Relaxed structures from a DFT study of randomly placed Mo atoms on Al sites in RuAl (Pm-3m); 2.8 per 100 lattice sites, or 6% of the Al sites

They can include metastable forms, forms that only their symmetry keeps from distorting, and reference structures, such as a clean host or a free molecule. Many lattices were held, and may come from another functional. Learned potentials proposed many of the starting structures, and made any amorphous part.

A periodic cell (100 Al, 6 Mo and 106 Ru atoms), relaxed in PBEsol with the lattice free:
212
Lattice="-0.0014 -11.9276 5.9688 2.982 -5.9642 -11.9389 14.9138 2.9838 2.9848" pbc="T T T"
Al 4.465 -7.452 -10.47
Ru 2.963 -8.956 -8.969
Ru 2.975 -5.961 -8.955
Ru 5.974 -5.956 -8.954
Ru 8.94 -5.955 -8.959
Ru 11.945 -5.967 -8.973
Ru 5.955 -8.953 -8.946
Al 4.451 -13.435 -7.484
Al 4.448 -10.458 -7.477
Al 7.465 -10.449 -7.479
Mo 4.452 -7.462 -7.529
Al 7.462 -7.459 -7.47
Al 10.448 -7.454 -7.484
Al 13.427 -7.466 -7.463
Al 7.458 -4.455 -7.471
Al 13.446 -4.479 -7.461
Al 16.389 -4.467 -7.47
Al 4.463 -4.449 -7.48
Mo 10.477 -4.448 -7.488
Ru 2.976 -14.908 -5.974
Ru 5.959 -14.893 -5.982
Ru 2.984 -11.924 -5.969
Ru 5.951 -11.915 -5.977
Ru 8.955 -11.936 -5.98
Ru 11.925 -11.934 -5.977
Ru 5.97 -8.956 -5.965
Ru 14.909 -8.954 -5.972
Ru 2.989 -8.942 -5.979
Ru 8.936 -8.946 -5.958
Ru 11.916 -8.938 -5.977
Ru 2.986 -5.96 -5.971
Ru 5.962 -5.966 -5.973
Ru 8.944 -5.965 -5.971
Ru 11.927 -5.969 -5.975
Ru 14.915 -5.977 -5.973
Ru 2.968 -2.991 -5.965
Ru 5.962 -3 -5.968
Ru 8.954 -2.988 -5.972
Ru 11.953 -2.984 -5.967
Ru 14.912 -2.978 -5.962
Al 4.472 -16.383 -4.484
Al 7.456 -16.374 -4.492
Al 4.46 -13.426 -4.477
Al 7.426 -13.423 -4.483
Al 10.453 -13.41 -4.48
Al 13.443 -13.382 -4.481
Mo 7.48 -10.523 -4.457
Al 4.451 -10.438 -4.472
Al 10.466 -10.443 -4.478
Al 13.413 -10.43 -4.479
Al 16.407 -10.43 -4.481
Al 4.458 -7.458 -4.475
Al 10.455 -7.459 -4.474
Al 13.433 -7.472 -4.462
Al 16.392 -7.465 -4.473
Al 4.473 -4.459 -4.47
Al 10.448 -4.466 -4.472
Al 13.425 -4.497 -4.482
Al 16.386 -4.478 -4.482
Al 7.461 -4.439 -4.456
Al 10.461 -1.503 -4.482
Al 13.437 -1.477 -4.467
Al 16.393 -1.482 -4.484
Mo 7.453 -7.412 -4.429
Mo 1.457 -4.45 -4.439
Ru 2.973 -14.916 -2.983
Ru 5.966 -14.902 -2.988
Ru 8.95 -14.886 -2.994
Ru 11.943 -14.908 -2.993
Ru 14.898 -14.897 -2.983
Ru 17.887 -14.898 -2.97
Ru 2.989 -11.928 -2.98
Ru 5.953 -11.92 -2.975
Ru 8.952 -11.935 -2.978
Ru 11.928 -11.936 -2.982
Ru 14.913 -11.911 -2.989
Ru 8.953 -8.952 -2.98
Ru 14.914 -8.953 -2.979
Ru 2.993 -8.94 -2.982
Ru 5.973 -8.946 -2.993
Ru 11.917 -8.947 -2.976
Ru 2.988 -5.956 -2.983
Ru 5.948 -5.959 -2.978
Ru 8.955 -5.96 -2.98
Ru 11.924 -5.962 -2.993
Ru 14.926 -5.963 -2.981
Ru 2.979 -2.972 -2.974
Ru 5.949 -2.973 -2.973
Ru 8.955 -2.973 -2.987
Ru 11.952 -2.984 -2.997
Ru 14.922 -2.979 -2.98
Al 4.465 -13.427 -1.485
Al 7.444 -13.424 -1.477
Al 10.46 -13.419 -1.474
Al 13.436 -13.403 -1.49
Al 16.382 -13.397 -1.505
Al 10.455 -10.452 -1.47
Al 1.489 -10.442 -1.495
Al 4.455 -10.442 -1.469
Al 7.459 -10.441 -1.465
Al 13.417 -10.44 -1.494
Al 16.408 -10.432 -1.486
Al 1.493 -7.466 -1.489
Al 4.466 -7.463 -1.46
Al 7.458 -7.455 -1.466
Al 13.426 -7.45 -1.498
Al 16.396 -7.466 -1.476
Al 10.457 -7.44 -1.48
Al 1.483 -4.467 -1.472
Al 4.463 -4.451 -1.464
Al 7.459 -4.456 -1.487
Al 13.425 -4.482 -1.503
Al 16.404 -4.482 -1.484
Al 10.463 -4.446 -1.479
Al 1.486 -1.474 -1.474
Al 4.475 -1.48 -1.465
Al 7.459 -1.5 -1.486
Al 10.458 -1.501 -1.493
Al 13.405 -1.486 -1.496
Ru 2.973 -11.938 0.003
Ru 5.958 -11.93 0.002
Ru 8.948 -11.946 0.004
Ru 11.941 -11.938 0.005
Ru 14.909 -11.917 0.008
Ru 2.971 -8.949 0.008
Ru 5.962 -8.947 -0.001
Ru 8.957 -8.945 -0.006
Ru 11.933 -8.94 -0.006
Ru 14.906 -8.946 0.001
Ru 2.97 -5.96 -0.007
Ru 5.97 -5.959 -0.012
Ru 8.952 -5.952 -0.015
Ru 11.94 -5.958 -0.003
Ru 14.913 -5.958 0.005
Ru 2.973 -2.983 0.01
Ru 5.967 -2.974 0.007
Ru 8.954 -2.971 0.002
Ru 11.958 -2.989 0.003
Ru 14.904 -2.984 0.011
Ru 2.989 0.007 0.016
Ru 5.968 0.008 0.013
Ru 8.958 -0.004 0.011
Ru 11.938 0.002 0.002
Ru 14.902 0.011 0.009
Al 1.485 -13.401 1.498
Al 4.467 -13.431 1.478
Al 7.439 -13.416 1.496
Al 1.488 -10.446 1.497
Al 4.464 -10.443 1.485
Al 7.459 -10.441 1.475
Al 10.447 -10.444 1.474
Al 13.405 -10.419 1.482
Al 16.402 -10.427 1.484
Al 1.484 -7.45 1.492
Al 7.461 -7.45 1.475
Al 13.423 -7.453 1.491
Al 4.461 -7.437 1.476
Al 10.453 -7.438 1.466
Al 1.48 -4.484 1.483
Al 4.486 -4.486 1.48
Al 7.457 -4.471 1.49
Al 10.44 -4.473 1.484
Al 13.416 -4.496 1.51
Al 4.46 -1.514 1.489
Al 7.455 -1.503 1.498
Al 10.473 -1.519 1.485
Al 13.413 -1.489 1.507
Al 10.46 1.494 1.489
Al 13.402 1.513 1.516
Ru 2.99 -11.937 2.988
Ru 5.955 -11.927 2.988
Ru 8.958 -11.932 2.982
Ru 11.931 -11.921 2.982
Ru 14.906 -11.912 2.985
Ru 14.907 -8.951 2.981
Ru 2.982 -8.947 2.974
Ru 5.963 -8.944 2.975
Ru 8.962 -8.947 2.971
Ru 11.917 -8.938 2.978
Ru 2.975 -5.956 2.984
Ru 5.97 -5.978 2.985
Ru 8.958 -5.973 2.97
Ru 11.928 -5.966 2.989
Ru 14.915 -5.972 2.992
Ru 5.958 -2.982 2.995
Ru 8.956 -2.977 2.978
Ru 11.929 -3 2.985
Ru 14.907 -2.989 2.972
Ru 11.92 -0.004 2.985
Ru 14.903 0.004 2.985
Al 1.488 -10.443 4.48
Al 4.461 -10.427 4.481
Mo 7.463 -10.441 4.453
Al 10.453 -10.439 4.48
Al 13.408 -10.421 4.479
Al 4.459 -7.45 4.459
Al 7.481 -7.46 4.452
Al 13.418 -7.464 4.476
Al 10.446 -7.447 4.476
Al 7.473 -4.479 4.455
Al 10.427 -4.475 4.477
Al 13.423 -4.476 4.475
Al 13.401 -1.508 4.454
Ru 14.907 -8.951 5.974
Ru 5.969 -8.924 5.963
Ru 8.958 -8.941 5.974
Ru 11.921 -8.937 5.969
Ru 11.935 -5.955 5.962
Ru 14.909 -5.972 5.961
Ru 14.903 -2.975 5.959
Al 7.457 -10.428 7.452
Al 13.418 -7.451 7.464

A periodic cell (100 Al, 6 Mo and 106 Ru atoms), relaxed in PBEsol with the lattice free:
212
Lattice="-2.9839 5.9693 -11.9304 2.9839 -11.9361 -5.9641 -14.9132 -2.9822 -0.0005" pbc="T T T"
Al -13.407 -7.462 -16.4
Al -10.455 -7.463 -16.415
Al -7.457 -7.46 -16.421
Al -4.467 -7.473 -16.403
Al -7.458 -4.461 -16.418
Al -4.473 -4.458 -16.419
Mo -1.483 -4.471 -16.403
Ru -11.926 -8.964 -14.921
Ru -8.963 -8.966 -14.927
Ru -14.902 -5.954 -14.915
Ru -11.924 -5.954 -14.921
Ru -8.962 -5.958 -14.929
Ru -5.962 -5.968 -14.909
Ru -2.991 -5.966 -14.902
Ru 0.006 -5.97 -14.902
Ru -14.911 -2.989 -14.911
Ru -11.931 -2.973 -14.914
Ru -8.954 -2.981 -14.923
Ru -5.962 -2.979 -14.924
Ru -2.984 -2.973 -14.917
Mo -7.492 -7.459 -13.461
Al -13.4 -10.447 -13.414
Al -10.453 -10.444 -13.418
Al -10.457 -7.461 -13.427
Al -4.479 -7.479 -13.423
Al -1.486 -7.477 -13.434
Al -13.389 -7.444 -13.438
Al -13.403 -4.458 -13.406
Al -10.446 -4.461 -13.424
Al -4.486 -4.456 -13.437
Al -1.484 -4.461 -13.43
Al -7.469 -4.446 -13.443
Al -16.411 -1.502 -13.421
Al -13.424 -1.498 -13.416
Al -10.434 -1.497 -13.415
Al -7.457 -1.496 -13.421
Al -4.492 -1.489 -13.407
Al -1.489 -1.488 -13.415
Al -7.458 1.488 -13.418
Al -4.473 1.491 -13.417
Ru -2.986 -2.997 -11.953
Ru -11.926 -8.957 -11.926
Ru -8.948 -8.959 -11.932
Ru -5.967 -8.972 -11.928
Ru -2.982 -8.961 -11.915
Ru 0.012 -8.959 -11.929
Ru -14.904 -5.974 -11.948
Ru -11.917 -5.965 -11.936
Ru -8.942 -5.967 -11.942
Ru -5.965 -5.961 -11.937
Ru -2.986 -5.977 -11.934
Ru 0.004 -5.96 -11.945
Ru -14.918 -2.985 -11.92
Ru -11.93 -2.976 -11.92
Ru -8.954 -2.988 -11.925
Ru -5.971 -3.001 -11.922
Ru -14.919 -0.007 -11.935
Ru -11.934 0.001 -11.933
Ru -8.946 -0.001 -11.93
Ru -5.961 -0.001 -11.922
Ru -2.984 -0.004 -11.932
Ru -17.889 2.977 -11.932
Ru -14.924 2.986 -11.943
Ru -11.943 2.992 -11.936
Ru -8.944 2.99 -11.931
Ru -5.963 2.993 -11.937
Ru -2.977 2.996 -11.941
Al -13.421 -4.488 -10.45
Al -13.424 -1.49 -10.45
Al -10.44 -1.484 -10.451
Al -7.46 -1.497 -10.451
Al -1.507 -1.521 -10.458
Al -16.408 1.494 -10.451
Al -13.446 1.485 -10.471
Al -10.443 1.51 -10.482
Al -7.442 1.492 -10.461
Al -4.453 1.51 -10.451
Al -4.465 -10.466 -10.412
Al -13.404 -10.428 -10.419
Al -10.454 -10.445 -10.41
Al -7.471 -10.431 -10.402
Al -10.448 -7.456 -10.433
Al -7.475 -7.453 -10.429
Mo -4.522 -7.465 -10.414
Mo -1.412 -7.453 -10.442
Al -13.409 -7.442 -10.443
Al -10.448 -4.487 -10.45
Al -7.467 -4.468 -10.44
Al -4.453 -4.458 -10.448
Al -1.487 -4.452 -10.445
Al -4.465 -1.503 -10.448
Al -1.502 1.492 -10.448
Al -4.475 4.459 -10.431
Ru -8.942 -5.952 -8.952
Ru -2.98 -5.963 -8.954
Ru -14.915 -2.996 -8.957
Ru -11.926 -2.982 -8.951
Ru -14.916 -0.004 -8.953
Ru -11.933 0.012 -8.959
Ru -8.957 0.014 -8.962
Ru -5.959 -0.003 -8.958
Ru -2.979 -0.01 -8.96
Ru -11.942 -11.94 -8.937
Ru -8.954 -11.937 -8.948
Ru -5.97 -11.926 -8.942
Ru -5.96 -8.951 -8.936
Ru 0.005 -8.951 -8.923
Ru -11.939 -8.934 -8.939
Ru -8.944 -8.939 -8.945
Ru -2.978 -8.946 -8.946
Ru -14.912 -5.965 -8.947
Ru -11.93 -5.953 -8.946
Ru -5.961 -5.946 -8.948
Ru 0.001 -5.946 -8.941
Ru -8.962 -2.978 -8.947
Ru -5.968 -2.99 -8.943
Ru -2.989 -2.997 -8.943
Ru -8.955 2.973 -8.949
Ru -5.97 2.975 -8.938
Ru -2.965 2.992 -8.941
Al -10.434 -13.43 -7.465
Al -13.407 -10.425 -7.453
Al -10.433 -10.426 -7.473
Al -10.439 -7.441 -7.459
Al -1.5 -7.439 -7.452
Al -13.42 -4.486 -7.454
Al -10.439 -4.484 -7.453
Mo -13.429 -1.501 -7.454
Al -10.442 -1.482 -7.456
Mo -7.45 -1.487 -7.452
Al -4.456 -1.489 -7.454
Al -1.499 -1.504 -7.457
Al -10.459 1.479 -7.473
Al -7.458 1.482 -7.474
Al -4.455 1.485 -7.477
Al -1.491 1.466 -7.474
Al -7.478 -10.456 -7.438
Al -4.475 -10.466 -7.432
Al -1.486 -10.46 -7.441
Al 1.513 -10.465 -7.449
Al -13.404 -7.433 -7.432
Al -7.466 -7.447 -7.448
Al -4.477 -7.447 -7.436
Al -7.48 -4.465 -7.437
Al -4.475 -4.461 -7.438
Al -1.485 -4.448 -7.437
Ru -11.919 -11.931 -5.965
Ru -8.966 -11.936 -5.965
Ru -5.971 -11.939 -5.951
Ru 0.006 -11.946 -5.959
Ru -11.924 -8.949 -5.963
Ru -8.957 -8.937 -5.97
Ru -5.968 -8.945 -5.98
Ru -2.975 -8.948 -5.984
Ru 0.008 -8.945 -5.98
Ru -11.924 -5.954 -5.952
Ru -8.953 -5.959 -5.954
Ru -5.968 -5.953 -5.969
Ru -2.982 -5.96 -5.974
Ru 0.003 -5.968 -5.974
Ru -14.915 -2.993 -5.96
Ru -11.918 -2.987 -5.955
Ru -8.965 -2.975 -5.952
Ru -5.967 -2.978 -5.952
Ru -2.992 -2.981 -5.952
Ru -0.001 -2.97 -5.951
Ru -14.923 -0.008 -5.96
Ru -11.934 0.01 -5.962
Ru -8.959 0.025 -5.961
Ru -5.959 0.018 -5.967
Ru -2.979 0.006 -5.962
Ru -2.969 -11.942 -5.95
Al -10.428 -10.428 -4.476
Al -7.475 -10.421 -4.498
Al -13.423 -7.461 -4.475
Al -10.439 -7.461 -4.47
Al -7.454 -7.454 -4.483
Al -4.472 -7.46 -4.48
Al -1.498 -7.452 -4.483
Al 1.495 -7.444 -4.478
Al -13.418 -4.483 -4.46
Al -7.462 -4.482 -4.463
Al -4.463 -4.492 -4.459
Al -1.49 -4.483 -4.474
Al -13.425 -1.493 -4.46
Al -10.441 -1.478 -4.455
Al -7.46 -1.479 -4.459
Al -4.468 -1.485 -4.46
Al -1.511 -1.501 -4.452
Al -4.449 1.485 -4.452
Al -1.49 1.479 -4.46
Al -10.434 -4.498 -4.437
Ru -11.929 -5.985 -2.978
Ru -8.942 -5.978 -2.969
Ru -5.967 -5.975 -2.979
Ru -2.98 -5.973 -2.978
Ru -0.004 -5.979 -2.981
Ru -14.908 -2.992 -2.984
Ru -11.928 -2.985 -2.988
Ru -8.946 -2.983 -2.983
Ru -5.97 -2.989 -2.993
Ru -2.985 -2.993 -2.978
Ru 0 -2.996 -2.985
Ru -5.96 0.012 -2.979
Ru -2.979 0.001 -2.965
Al -13.407 -4.491 -1.512
Al -10.441 -4.48 -1.493
Al -7.454 -4.471 -1.489
Al -10.446 -1.484 -1.494
Al -7.457 -1.484 -1.494
Al -4.487 -1.504 -1.504
Al -1.488 -1.502 -1.499

A periodic cell (100 Al, 6 Mo and 106 Ru atoms), relaxed in PBEsol with the lattice free:
212
Lattice="-0.0003 -5.964 11.9257 -8.9537 8.9528 5.9665 -11.9378 -8.9518 -2.984" pbc="T T T"
Al -13.426 -7.453 -1.49
Al -10.459 -7.469 -1.48
Ru -11.944 -8.948 0.012
Ru -14.928 -5.961 0
Ru -11.936 -5.971 0.01
Ru -8.952 -5.973 0.001
Ru -8.956 -2.979 0.006
Ru -5.955 -2.976 0.004
Al -10.445 -7.463 1.494
Al -13.439 -7.447 1.486
Al -16.419 -4.465 1.488
Al -13.437 -4.472 1.49
Al -10.454 -4.473 1.503
Al -7.458 -4.475 1.508
Al -4.46 -4.479 1.499
Al -13.425 -1.496 1.49
Al -10.465 -1.467 1.505
Al -7.463 -1.479 1.502
Al -4.452 -1.473 1.511
Al -1.487 -1.488 1.499
Al -4.471 1.496 1.494
Ru -11.949 -8.951 2.98
Ru -8.965 -8.956 2.982
Ru -14.939 -5.971 2.98
Ru -11.945 -5.972 2.982
Ru -8.952 -5.968 2.971
Ru -5.966 -5.976 2.967
Ru -17.919 -2.967 2.98
Ru -14.929 -2.969 2.978
Ru -11.947 -2.978 2.983
Ru -8.951 -2.971 2.971
Ru -5.963 -2.976 2.961
Ru -2.977 -2.982 2.984
Ru -20.888 -0.006 2.992
Ru -17.911 -0.004 2.989
Ru -14.92 0.005 2.981
Ru -11.953 0.008 2.998
Ru -8.954 0.01 2.994
Ru -5.967 0.008 2.98
Ru -2.982 0.009 2.997
Ru -8.956 2.991 2.979
Ru -5.976 2.995 2.978
Mo -13.447 -10.471 4.445
Al -10.449 -10.452 4.436
Al -13.45 -4.478 4.445
Al -10.444 -4.456 4.427
Al -7.446 -4.482 4.436
Al -4.48 -4.476 4.427
Al -7.467 -7.466 4.453
Al -13.438 -7.448 4.463
Al -10.443 -7.449 4.454
Al -16.43 -4.453 4.453
Al -19.419 -1.504 4.496
Al -16.411 -1.5 4.487
Al -13.428 -1.507 4.485
Al -10.445 -1.491 4.459
Al -7.449 -1.493 4.46
Al -4.487 -1.491 4.462
Al -1.497 -1.491 4.46
Al -16.411 1.483 4.482
Al -13.431 1.502 4.471
Al -10.449 1.503 4.466
Al -7.451 1.512 4.458
Al -4.495 1.511 4.458
Al -13.392 4.48 4.498
Al -10.449 4.474 4.476
Al -7.469 4.485 4.473
Ru -8.959 -5.945 5.949
Ru -5.97 -2.998 5.949
Ru -11.932 -11.931 5.955
Ru -14.936 -8.952 5.958
Ru -11.932 -8.947 5.955
Ru -8.973 -8.949 5.964
Ru -14.934 -5.97 5.96
Ru -11.934 -5.953 5.954
Ru -5.963 -5.959 5.954
Ru -17.908 -2.981 5.964
Ru -14.918 -2.996 5.962
Ru -11.936 -2.997 5.958
Ru -8.944 -2.993 5.952
Ru -2.994 -2.991 5.951
Ru -17.906 0.002 5.958
Ru -14.91 0.004 5.958
Ru -11.934 0 5.963
Ru -8.943 0.005 5.956
Ru -5.972 0.003 5.954
Ru -2.999 0.003 5.963
Ru -14.912 2.984 5.969
Ru -11.936 2.973 5.972
Ru -8.95 2.981 5.963
Ru -5.974 2.997 5.959
Ru -11.932 5.973 5.978
Ru -8.96 5.965 5.969
Mo -7.452 -7.426 7.426
Al -4.449 -7.444 7.44
Al -19.396 -1.491 7.447
Al -4.51 -1.508 7.44
Al -4.495 1.495 7.444
Al -13.421 -10.449 7.461
Al -10.454 -10.445 7.453
Al -16.439 -7.448 7.468
Mo -13.443 -7.433 7.469
Al -10.443 -7.431 7.45
Al -16.418 -4.463 7.457
Al -13.441 -4.467 7.457
Al -10.439 -4.474 7.452
Al -7.451 -4.466 7.456
Al -4.481 -4.472 7.454
Al -1.493 -4.492 7.456
Al -16.411 -1.491 7.459
Al -13.439 -1.496 7.455
Mo -10.43 -1.491 7.451
Al -7.441 -1.494 7.453
Al -16.411 1.474 7.463
Al -13.423 1.476 7.469
Al -10.435 1.5 7.453
Al -7.444 1.497 7.453
Al -10.444 4.471 7.461
Al -7.464 4.477 7.46
Ru -11.923 -11.933 8.941
Ru -8.959 -11.932 8.948
Ru -14.922 -8.952 8.936
Ru -5.959 -8.952 8.948
Ru -11.919 -8.945 8.934
Ru -8.956 -5.957 8.949
Ru -5.962 -5.976 8.948
Ru -2.992 -5.95 8.948
Ru -11.93 -5.947 8.949
Ru -17.918 -2.986 8.943
Ru -11.93 -2.994 8.941
Ru -2.989 -2.979 8.946
Ru -11.928 0 8.946
Ru -8.939 0.003 8.95
Ru -5.963 0.004 8.948
Ru -11.932 2.971 8.943
Ru -8.946 2.972 8.943
Ru -5.953 2.987 8.94
Ru -8.965 -8.951 8.953
Ru -17.897 -5.962 8.962
Ru -14.929 -5.964 8.962
Ru -14.918 -2.992 8.956
Ru -8.943 -2.995 8.952
Ru -5.967 -3 8.953
Ru -14.913 -0.003 8.956
Ru -8.957 5.96 8.959
Al -13.422 -10.444 10.444
Al -16.423 -7.469 10.435
Al -13.409 -7.475 10.431
Al -10.449 -7.444 10.449
Al -7.463 -7.444 10.442
Al -4.456 -7.45 10.444
Al -19.404 -4.479 10.428
Al -1.489 -4.479 10.446
Al -16.433 -4.448 10.442
Al -16.418 -1.49 10.421
Al -13.415 -1.494 10.418
Al -10.441 -1.494 10.447
Al -7.447 -1.493 10.441
Al -4.49 -1.498 10.441
Al -13.433 1.503 10.44
Al -10.444 1.503 10.446
Al -10.447 4.461 10.424
Al -7.441 4.455 10.424
Al -10.467 -10.452 10.467
Mo -7.454 -10.436 10.48
Al -13.435 -4.474 10.451
Al -10.442 -4.456 10.476
Al -7.444 -4.483 10.465
Al -4.473 -4.474 10.472
Al -7.442 1.508 10.453
Ru -14.923 -8.941 11.914
Ru -11.931 -8.946 11.927
Ru -17.917 -5.976 11.921
Ru -14.925 -5.973 11.914
Ru -11.947 -5.966 11.92
Ru -8.954 -5.971 11.93
Ru -5.96 -5.979 11.933
Ru -2.977 -5.961 11.934
Ru -17.927 -2.977 11.938
Ru -14.926 -2.972 11.937
Ru -11.944 -2.974 11.923
Ru -8.947 -2.976 11.931
Ru -5.97 -2.978 11.939
Ru -2.978 -2.969 11.926
Ru -14.922 0 11.934
Ru -11.939 0.006 11.913
Ru -8.955 0.003 11.915
Ru -5.963 -0.002 11.932
Ru -11.948 3.006 11.921
Ru -8.954 2.994 11.924
Ru -8.956 5.958 11.912
Al -16.417 -7.473 13.414
Al -19.416 -4.498 13.422
Mo -16.417 -4.506 13.401
Al -13.411 -4.479 13.403
Al -10.449 -4.469 13.417
Al -7.464 -4.475 13.415
Al -16.426 -1.482 13.413
Al -13.412 -1.482 13.411
Al -10.453 -1.483 13.417
Al -7.468 -1.479 13.415
Al -4.484 -1.494 13.43
Al -10.45 1.497 13.412
Al -7.482 1.482 13.4
Ru -14.917 -2.968 14.909
Ru -11.949 -2.978 14.908
Ru -11.947 0.008 14.911
Ru -8.963 0.004 14.908
Ru -5.979 0.013 14.911
Ru -8.951 2.988 14.907
Al -10.449 1.503 16.398
Al -7.481 1.491 16.402
